Relaxed structures from a DFT study of As on Si's site at the Lomer edge dislocation in Si (Fd-3m)

They can include metastable forms and reference structures, such as a clean host or a free molecule. Learned potentials proposed many of the starting structures, and made any amorphous part.

The defect in the dipole's cell (AsSi559, charge -1), relaxed in r2SCAN:
560
Lattice="19.118 -19.3038 -1.9265 19.1181 19.3038 1.9234 0 0 15.3992" pbc="T T T"
Si 19.196 -17.248 -0.002
Si 21.214 -15.865 -0.003
Si 17.386 -15.84 -0.002
Si 15.895 -11.676 -0.002
Si 19.63 -11.738 -0.003
Si 23.472 -11.733 -0.003
Si 12.125 -11.549 -0.001
Si 25.453 -10.368 -0.003
Si 10.194 -10.283 -0.001
Si 14.052 -10.289 -0.002
Si 17.785 -10.316 -0.002
Si 21.556 -10.345 -0.004
Si 8.275 -6.467 -0.001
Si 12.12 -6.465 -0.001
Si 15.833 -6.304 -0.002
Si 19.539 -6.193 -0.003
Si 23.399 -6.167 -0.004
Si 27.348 -6.038 -0.004
Si 31.271 -6.035 -0.003
Si 10.197 -5.234 -0.001
Si 6.492 -5.018 -0.001
Si 13.904 -5.016 -0.001
Si 17.589 -4.812 -0.003
Si 21.403 -4.804 -0.003
Si 25.293 -4.742 -0.004
Si 33.332 -4.738 -0.003
Si 29.31 -4.575 -0.004
Si 9.01 -1.24 -0.001
Si 11.394 -1.238 0
Si 5.413 -0.762 0
Si 14.989 -0.761 -0.002
Si 1.54 -0.707 -0.001
Si 18.85 -0.707 -0.002
Si 22.708 -0.675 -0.002
Si 35.903 -0.667 -0.004
Si 26.632 -0.552 0.004
Si 31.962 -0.551 -0.002
Si 18.848 -18.591 1.923
Si 17.578 -14.484 1.923
Si 21.396 -14.494 1.922
Si 19.531 -13.105 1.922
Si 23.398 -13.135 1.922
Si 15.826 -12.99 1.923
Si 10.195 -9.004 1.925
Si 14.052 -9.005 1.923
Si 17.787 -8.979 1.923
Si 21.556 -8.954 1.921
Si 25.451 -8.933 1.922
Si 29.311 -8.926 1.922
Si 8.261 -7.742 1.924
Si 12.129 -7.741 1.924
Si 15.897 -7.618 1.923
Si 19.634 -7.56 1.922
Si 23.475 -7.568 1.921
Si 27.378 -7.482 1.922
Si 10.2 -3.988 1.924
Si 6.587 -3.716 1.924
Si 13.815 -3.714 1.924
Si 17.401 -3.456 1.922
Si 21.218 -3.435 1.922
Si 25.156 -3.347 1.921
Si 33.461 -3.34 1.922
Si 29.308 -3.114 1.922
Si 8.511 -2.473 1.924
Si 11.889 -2.474 1.925
Si 4.988 -2.095 1.925
Si 15.417 -2.093 1.923
Si 19.21 -2.048 1.923
Si 23.062 -2.023 1.923
Si 35.567 -2.019 1.922
Si 27.055 -1.901 1.922
Si 31.562 -1.897 1.923
Si 7.943 1.898 1.924
Si 12.455 1.899 1.924
Si 3.938 2.024 1.924
Si 16.448 2.028 1.924
Si 20.297 2.055 1.923
Si 24.077 2.086 1.922
Si 34.517 2.097 1.922
As 27.601 2.481 1.92
Si 31.004 2.472 1.922
Si 10.2 3.113 1.924
Si 6.047 3.344 1.923
Si 14.349 3.349 1.925
Si 18.29 3.443 1.924
Si 22.102 3.471 1.924
Si 32.926 3.729 1.922
Si 25.625 3.757 1.923
Si 29.342 4.012 1.921
Si 8.259 7.485 1.923
Si 12.128 7.486 1.924
Si 16.03 7.574 1.924
Si 19.869 7.569 1.924
Si 23.607 7.63 1.923
Si 27.376 7.761 1.923
Si 10.196 8.928 1.924
Si 14.054 8.937 1.924
Si 17.947 8.962 1.924
Si 21.715 8.99 1.923
Si 25.449 9.018 1.923
Si 23.681 12.999 1.922
Si 16.107 13.14 1.924
Si 19.974 13.112 1.923
Si 18.109 14.5 1.923
Si 21.927 14.491 1.923
Si 19.199 -17.247 3.848
Si 21.217 -15.865 3.847
Si 17.389 -15.84 3.848
Si 15.894 -11.677 3.848
Si 19.63 -11.738 3.847
Si 23.472 -11.733 3.847
Si 12.121 -11.557 3.846
Si 25.453 -10.368 3.847
Si 10.192 -10.286 3.849
Si 14.047 -10.294 3.845
Si 17.785 -10.316 3.847
Si 21.555 -10.345 3.846
Si 8.275 -6.467 3.85
Si 12.12 -6.466 3.849
Si 15.832 -6.304 3.848
Si 19.538 -6.193 3.847
Si 23.399 -6.167 3.846
Si 27.348 -6.037 3.847
Si 31.271 -6.035 3.847
Si 10.197 -5.235 3.849
Si 6.492 -5.018 3.849
Si 13.904 -5.017 3.849
Si 17.589 -4.813 3.847
Si 21.403 -4.804 3.847
Si 25.293 -4.742 3.846
Si 33.333 -4.738 3.848
Si 29.311 -4.575 3.848
Si 9.01 -1.24 3.849
Si 11.394 -1.238 3.85
Si 5.413 -0.762 3.85
Si 14.989 -0.761 3.848
Si 1.54 -0.707 3.849
Si 18.849 -0.708 3.848
Si 22.708 -0.675 3.846
Si 35.902 -0.666 3.847
Si 26.633 -0.551 3.84
Si 31.961 -0.549 3.847
Si 7.55 0.547 3.849
Si 12.854 0.55 3.849
Si 3.605 0.671 3.849
Si 16.793 0.68 3.849
Si 20.657 0.716 3.849
Si 34.094 0.768 3.849
Si 10.196 4.574 3.849
Si 6.173 4.742 3.848
Si 14.216 4.745 3.849
Si 18.102 4.81 3.849
Si 33.015 5.027 3.85
Si 8.236 6.038 3.849
Si 12.157 6.04 3.849
Si 16.106 6.174 3.85
Si 19.963 6.203 3.849
Si 23.663 6.315 3.846
Si 27.383 6.487 3.846
Si 31.229 6.472 3.84
Si 21.721 10.325 3.848
Si 25.454 10.301 3.849
Si 14.053 10.372 3.849
Si 17.949 10.352 3.849
Si 16.032 11.738 3.849
Si 19.874 11.745 3.848
Si 23.609 11.687 3.847
Si 12.129 11.823 3.849
Si 22.119 15.847 3.848
Si 18.291 15.87 3.848
Si 20.308 17.254 3.848
Si 24.51 0.77 3.854
Si 28.127 1.213 3.891
Si 30.51 1.249 3.853
Si 21.911 4.82 3.851
Si 25.603 5.037 3.867
Si 29.298 5.244 3.86
Si 18.849 -18.591 5.773
Si 17.58 -14.484 5.773
Si 21.397 -14.494 5.772
Si 19.533 -13.105 5.772
Si 23.399 -13.135 5.772
Si 15.827 -12.99 5.773
Si 10.195 -9.006 5.774
Si 14.051 -9.008 5.771
Si 17.786 -8.98 5.772
Si 21.556 -8.954 5.771
Si 25.451 -8.933 5.772
Si 29.311 -8.926 5.772
Si 8.261 -7.744 5.774
Si 12.128 -7.743 5.773
Si 15.896 -7.62 5.772
Si 19.634 -7.561 5.772
Si 23.475 -7.567 5.771
Si 27.378 -7.482 5.772
Si 10.2 -3.989 5.774
Si 6.588 -3.717 5.774
Si 13.815 -3.714 5.774
Si 17.4 -3.457 5.772
Si 21.219 -3.434 5.771
Si 25.16 -3.34 5.767
Si 33.461 -3.339 5.772
Si 29.308 -3.11 5.772
Si 8.511 -2.474 5.774
Si 11.889 -2.474 5.774
Si 4.989 -2.095 5.774
Si 15.417 -2.093 5.773
Si 19.21 -2.048 5.773
Si 23.062 -2.02 5.772
Si 35.568 -2.018 5.772
Si 27.057 -1.889 5.774
Si 31.563 -1.894 5.775
Si 7.944 1.898 5.774
Si 12.454 1.899 5.774
Si 3.94 2.024 5.774
Si 16.445 2.028 5.774
Si 20.292 2.056 5.774
Si 24.077 2.099 5.779
Si 34.52 2.101 5.773
Si 27.613 2.493 5.784
Si 31 2.483 5.781
Si 10.2 3.112 5.774
Si 6.047 3.344 5.773
Si 14.347 3.348 5.775
Si 18.286 3.442 5.775
Si 22.098 3.466 5.776
Si 25.679 3.717 5.779
Si 32.924 3.725 5.774
Si 29.311 3.997 5.784
Si 8.259 7.485 5.773
Si 12.128 7.486 5.774
Si 16.03 7.574 5.774
Si 19.869 7.569 5.774
Si 23.607 7.626 5.775
Si 27.377 7.755 5.777
Si 10.196 8.928 5.774
Si 14.054 8.937 5.774
Si 17.947 8.962 5.774
Si 21.716 8.988 5.772
Si 25.45 9.014 5.772
Si 23.681 12.999 5.773
Si 16.107 13.14 5.774
Si 19.974 13.112 5.773
Si 18.109 14.5 5.773
Si 21.927 14.491 5.773
Si 19.199 -17.247 7.697
Si 21.217 -15.865 7.697
Si 17.389 -15.841 7.697
Si 15.895 -11.677 7.698
Si 19.631 -11.737 7.697
Si 23.473 -11.732 7.697
Si 12.126 -11.55 7.698
Si 25.453 -10.368 7.697
Si 10.192 -10.288 7.699
Si 14.051 -10.289 7.698
Si 17.785 -10.316 7.698
Si 21.556 -10.344 7.697
Si 8.276 -6.469 7.699
Si 12.12 -6.467 7.698
Si 15.831 -6.307 7.698
Si 19.539 -6.193 7.696
Si 23.4 -6.164 7.694
Si 27.349 -6.036 7.696
Si 31.271 -6.034 7.697
Si 10.197 -5.236 7.699
Si 6.492 -5.019 7.699
Si 13.904 -5.017 7.698
Si 17.587 -4.814 7.697
Si 21.403 -4.803 7.696
Si 25.295 -4.737 7.695
Si 33.332 -4.737 7.697
Si 29.311 -4.573 7.697
Si 9.01 -1.24 7.698
Si 11.393 -1.238 7.699
Si 5.414 -0.762 7.699
Si 14.989 -0.761 7.698
Si 1.542 -0.706 7.699
Si 18.848 -0.707 7.698
Si 22.71 -0.673 7.697
Si 35.904 -0.665 7.696
Si 26.647 -0.546 7.7
Si 31.962 -0.543 7.698
Si 7.55 0.547 7.699
Si 12.853 0.551 7.699
Si 3.606 0.671 7.699
Si 16.792 0.68 7.699
Si 20.657 0.716 7.698
Si 24.514 0.766 7.701
Si 34.095 0.767 7.697
Si 28.114 1.236 7.699
Si 30.498 1.242 7.701
Si 10.196 4.575 7.699
Si 6.173 4.742 7.698
Si 14.215 4.745 7.699
Si 18.101 4.81 7.699
Si 21.911 4.821 7.7
Si 25.599 5.027 7.701
Si 33.016 5.028 7.699
Si 29.308 5.249 7.704
Si 8.236 6.038 7.699
Si 12.157 6.041 7.699
Si 16.106 6.174 7.7
Si 19.963 6.203 7.699
Si 23.668 6.311 7.699
Si 27.383 6.475 7.699
Si 31.232 6.477 7.698
Si 21.721 10.324 7.698
Si 25.455 10.298 7.698
Si 14.053 10.372 7.699
Si 17.949 10.353 7.699
Si 16.032 11.739 7.699
Si 19.875 11.745 7.698
Si 23.61 11.685 7.697
Si 12.129 11.823 7.699
Si 22.119 15.847 7.698
Si 18.292 15.871 7.698
Si 20.309 17.254 7.698
Si 18.849 -18.591 9.622
Si 17.58 -14.484 9.622
Si 21.397 -14.494 9.622
Si 19.533 -13.105 9.622
Si 23.399 -13.135 9.621
Si 15.827 -12.99 9.623
Si 10.195 -9.006 9.623
Si 14.051 -9.008 9.625
Si 17.787 -8.979 9.622
Si 21.558 -8.952 9.621
Si 25.451 -8.932 9.621
Si 29.31 -8.925 9.622
Si 8.261 -7.744 9.624
Si 12.128 -7.742 9.624
Si 15.896 -7.62 9.624
Si 19.635 -7.559 9.622
Si 23.477 -7.564 9.621
Si 27.378 -7.481 9.622
Si 10.2 -3.989 9.623
Si 6.588 -3.717 9.623
Si 13.815 -3.714 9.623
Si 17.4 -3.457 9.621
Si 21.218 -3.434 9.621
Si 25.158 -3.343 9.621
Si 33.46 -3.338 9.622
Si 29.307 -3.109 9.622
Si 8.511 -2.474 9.623
Si 11.889 -2.474 9.624
Si 4.989 -2.095 9.624
Si 15.416 -2.093 9.623
Si 19.209 -2.048 9.622
Si 23.061 -2.021 9.622
Si 35.567 -2.018 9.621
Si 27.053 -1.896 9.622
Si 31.563 -1.894 9.622
Si 7.944 1.898 9.624
Si 12.453 1.899 9.624
Si 3.94 2.024 9.624
Si 16.445 2.029 9.623
Si 20.293 2.056 9.623
Si 24.083 2.102 9.623
Si 34.52 2.102 9.621
Si 27.615 2.484 9.621
Si 30.997 2.482 9.622
Si 10.2 3.112 9.624
Si 6.048 3.344 9.623
Si 14.347 3.349 9.624
Si 18.286 3.442 9.624
Si 22.101 3.464 9.623
Si 25.687 3.719 9.622
Si 32.922 3.723 9.622
Si 29.306 3.994 9.622
Si 8.259 7.485 9.623
Si 12.128 7.486 9.624
Si 16.03 7.575 9.624
Si 19.869 7.57 9.623
Si 23.607 7.626 9.623
Si 27.376 7.753 9.622
Si 10.196 8.929 9.624
Si 14.054 8.938 9.624
Si 17.947 8.963 9.624
Si 21.717 8.987 9.623
Si 25.45 9.013 9.623
Si 23.682 12.998 9.622
Si 16.107 13.141 9.623
Si 19.975 13.112 9.623
Si 18.11 14.5 9.623
Si 21.927 14.491 9.622
Si 19.198 -17.247 11.547
Si 21.216 -15.865 11.546
Si 17.389 -15.841 11.546
Si 15.895 -11.677 11.547
Si 19.63 -11.737 11.547
Si 23.472 -11.732 11.546
Si 25.453 -10.368 11.546
Si 10.193 -10.287 11.549
Si 17.785 -10.316 11.547
Si 21.556 -10.344 11.546
Si 8.275 -6.467 11.548
Si 12.12 -6.466 11.548
Si 15.833 -6.303 11.548
Si 19.539 -6.192 11.547
Si 23.4 -6.164 11.547
Si 27.349 -6.036 11.547
Si 31.271 -6.034 11.547
Si 10.197 -5.234 11.549
Si 6.492 -5.018 11.548
Si 13.904 -5.016 11.548
Si 17.589 -4.812 11.547
Si 21.404 -4.803 11.547
Si 25.295 -4.738 11.547
Si 33.332 -4.737 11.546
Si 29.311 -4.573 11.546
Si 9.01 -1.24 11.548
Si 11.393 -1.238 11.549
Si 5.414 -0.762 11.549
Si 14.989 -0.761 11.548
Si 1.541 -0.707 11.548
Si 18.848 -0.707 11.547
Si 22.71 -0.672 11.546
Si 35.904 -0.665 11.546
Si 26.646 -0.545 11.544
Si 31.961 -0.543 11.546
Si 7.55 0.547 11.549
Si 12.853 0.551 11.549
Si 3.605 0.67 11.548
Si 16.792 0.68 11.548
Si 20.657 0.716 11.547
Si 24.514 0.766 11.544
Si 34.095 0.767 11.544
Si 28.114 1.236 11.544
Si 30.497 1.242 11.542
Si 10.196 4.574 11.549
Si 6.173 4.742 11.548
Si 14.215 4.745 11.549
Si 18.102 4.81 11.548
Si 21.911 4.821 11.546
Si 25.599 5.028 11.542
Si 33.016 5.028 11.545
Si 29.309 5.249 11.542
Si 8.236 6.038 11.548
Si 12.157 6.041 11.549
Si 16.106 6.174 11.549
Si 19.963 6.203 11.548
Si 23.668 6.311 11.547
Si 27.383 6.475 11.546
Si 31.232 6.477 11.546
Si 21.721 10.323 11.548
Si 25.454 10.299 11.547
Si 14.053 10.372 11.548
Si 17.949 10.353 11.549
Si 16.031 11.739 11.548
Si 19.875 11.744 11.548
Si 23.61 11.686 11.547
Si 12.129 11.823 11.548
Si 22.119 15.847 11.547
Si 18.291 15.871 11.548
Si 20.309 17.254 11.547
Si 12.121 -11.558 11.551
Si 14.047 -10.294 11.551
Si 18.848 -18.591 13.472
Si 17.578 -14.484 13.471
Si 21.395 -14.494 13.471
Si 19.531 -13.105 13.471
Si 23.398 -13.135 13.471
Si 15.826 -12.989 13.473
Si 10.195 -9.004 13.473
Si 14.053 -9.004 13.472
Si 17.787 -8.979 13.472
Si 21.557 -8.954 13.471
Si 25.451 -8.933 13.471
Si 29.31 -8.926 13.471
Si 8.262 -7.742 13.474
Si 12.129 -7.741 13.473
Si 15.898 -7.617 13.472
Si 19.635 -7.56 13.471
Si 23.475 -7.567 13.471
Si 27.378 -7.482 13.471
Si 10.2 -3.988 13.473
Si 6.588 -3.716 13.473
Si 13.815 -3.713 13.473
Si 17.401 -3.456 13.472
Si 21.219 -3.434 13.471
Si 25.16 -3.341 13.474
Si 33.46 -3.339 13.472
Si 29.308 -3.11 13.472
Si 8.511 -2.473 13.473
Si 11.889 -2.474 13.474
Si 4.989 -2.095 13.474
Si 15.417 -2.093 13.473
Si 19.211 -2.047 13.472
Si 23.063 -2.02 13.471
Si 35.567 -2.019 13.47
Si 27.057 -1.89 13.468
Si 31.563 -1.894 13.469
Si 7.943 1.898 13.473
Si 12.454 1.899 13.474
Si 3.94 2.024 13.473
Si 16.445 2.028 13.473
Si 20.292 2.056 13.472
Si 24.076 2.099 13.467
Si 34.52 2.101 13.469
Si 27.612 2.496 13.458
Si 30.999 2.483 13.463
Si 10.2 3.112 13.474
Si 6.047 3.344 13.473
Si 14.347 3.348 13.474
Si 18.286 3.442 13.473
Si 22.098 3.466 13.47
Si 25.677 3.718 13.464
Si 32.923 3.725 13.47
Si 29.311 3.996 13.462
Si 8.259 7.485 13.473
Si 12.128 7.486 13.474
Si 16.03 7.574 13.474
Si 19.869 7.57 13.472
Si 23.608 7.626 13.472
Si 27.376 7.757 13.466
Si 10.196 8.929 13.473
Si 14.054 8.938 13.473
Si 17.947 8.963 13.473
Si 21.717 8.987 13.473
Si 25.449 9.015 13.472
Si 23.681 12.999 13.471
Si 16.107 13.141 13.474
Si 19.974 13.112 13.473
Si 18.109 14.5 13.472
Si 21.927 14.491 13.472
Si 28.128 1.211 15.347
Si 7.55 0.547 15.399
Si 12.854 0.551 15.398
Si 3.604 0.67 15.398
Si 16.793 0.68 15.398
Si 20.658 0.717 15.397
Si 24.51 0.769 15.39
Si 34.094 0.767 15.394
Si 30.511 1.247 15.39
Si 10.196 4.575 15.398
Si 6.173 4.742 15.398
Si 14.216 4.745 15.399
Si 18.102 4.81 15.398
Si 21.91 4.82 15.395
Si 25.603 5.035 15.378
Si 33.015 5.027 15.394
Si 29.294 5.245 15.384
Si 8.235 6.038 15.398
Si 12.157 6.04 15.399
Si 16.106 6.174 15.399
Si 19.963 6.204 15.398
Si 23.663 6.313 15.4
Si 27.381 6.489 15.397
Si 31.228 6.471 15.404
Si 21.72 10.325 15.397
Si 25.455 10.301 15.396
Si 14.053 10.372 15.398
Si 17.949 10.353 15.398
Si 16.031 11.739 15.398
Si 19.874 11.745 15.398
Si 23.609 11.687 15.397
Si 12.129 11.823 15.398
Si 22.119 15.847 15.397
Si 18.291 15.871 15.398
Si 20.309 17.254 15.397
